Relaxed surfaces of KTe2Y2Th6Al14 (P-6m2)

Miller indices refer to the conventional cell with roughly a = 4.4 Å, c = 37.8 Å. A slab's termination, or an adsorbate's site, needn't be the most stable one. Unless it was free, the lattice is the bulk crystal's, which may come from another functional.

A (0001) slab with K beyond the crystal's formula (Al14K2Te2Th6Y2), relaxed in r2SCAN:
26
Lattice="4.3968 0 0 -2.1984 3.8078 0 0 0 53.357" pbc="T T F"
K 2.198 1.269 8.035
Te 0 2.539 10.201
Y 0 0 11.998
Al 2.198 1.269 14.003
Al 0 2.539 14.145
Th 0 0 16.175
Al 2.198 1.269 18.281
Al 0 2.539 18.286
Th 0 0 20.383
Al 2.198 1.269 22.48
Al 0 2.539 22.484
Th 0 0 24.581
Al 2.198 1.269 26.678
Al 0 2.539 26.678
Th 0 0 28.776
Al 2.198 1.269 30.877
Al 0 2.539 30.873
Th 0 0 32.974
Al 2.198 1.269 35.076
Al 0 2.539 35.071
Th 0 0 37.182
Al 0 2.539 39.212
Al 2.198 1.269 39.354
Y 0 0 41.359
Te 0 2.539 43.156
K 2.198 1.269 45.322

A (0001) slab with K2Te4Y2 beyond the crystal's formula (Al28K4Te8Th12Y6), relaxed in r2SCAN:
58
Lattice="4.3968 0 0 0 7.6155 0 0 0 61.6518" pbc="T T F"
Y 0 0.144 8.427
Te 2.198 6.076 9.227
Te 0 2.595 9.62
K 2.198 1.288 11.953
K 0 5.061 11.951
Te 2.198 6.349 14.342
Te 0 2.545 14.399
Y 2.198 3.821 16.103
Y 0 7.608 16.097
Al 2.198 1.271 18.161
Al 0 5.081 18.173
Al 0 2.541 18.326
Al 2.198 6.35 18.31
Th 0 0.004 20.332
Th 2.198 3.81 20.332
Al 2.198 1.272 22.435
Al 0 2.541 22.44
Al 0 5.08 22.435
Al 2.198 6.349 22.438
Th 0 0.003 24.533
Th 2.198 3.81 24.533
Al 2.198 1.272 26.629
Al 0 2.541 26.635
Al 0 5.08 26.629
Al 2.198 6.349 26.634
Th 0 0.003 28.729
Th 2.198 3.811 28.729
Al 2.198 1.272 30.826
Al 0 2.541 30.826
Al 0 5.08 30.826
Al 2.198 6.349 30.826
Th 0 0.003 32.923
Th 2.198 3.811 32.923
Al 2.198 1.272 35.023
Al 0 2.541 35.017
Al 0 5.08 35.023
Al 2.198 6.349 35.018
Th 0 0.003 37.119
Th 2.198 3.81 37.119
Al 2.198 1.272 39.217
Al 0 2.541 39.212
Al 0 5.08 39.217
Al 2.198 6.349 39.213
Th 0 0.004 41.32
Th 2.198 3.81 41.32
Al 0 2.541 43.325
Al 2.198 6.35 43.342
Al 2.198 1.271 43.491
Al 0 5.081 43.479
Y 2.198 3.821 45.548
Y 0 7.608 45.555
Te 0 2.545 47.253
Te 2.198 6.349 47.31
K 2.198 1.288 49.699
K 0 5.061 49.7
Te 0 2.595 52.032
Te 2.198 6.076 52.425
Y 0 0.144 53.225
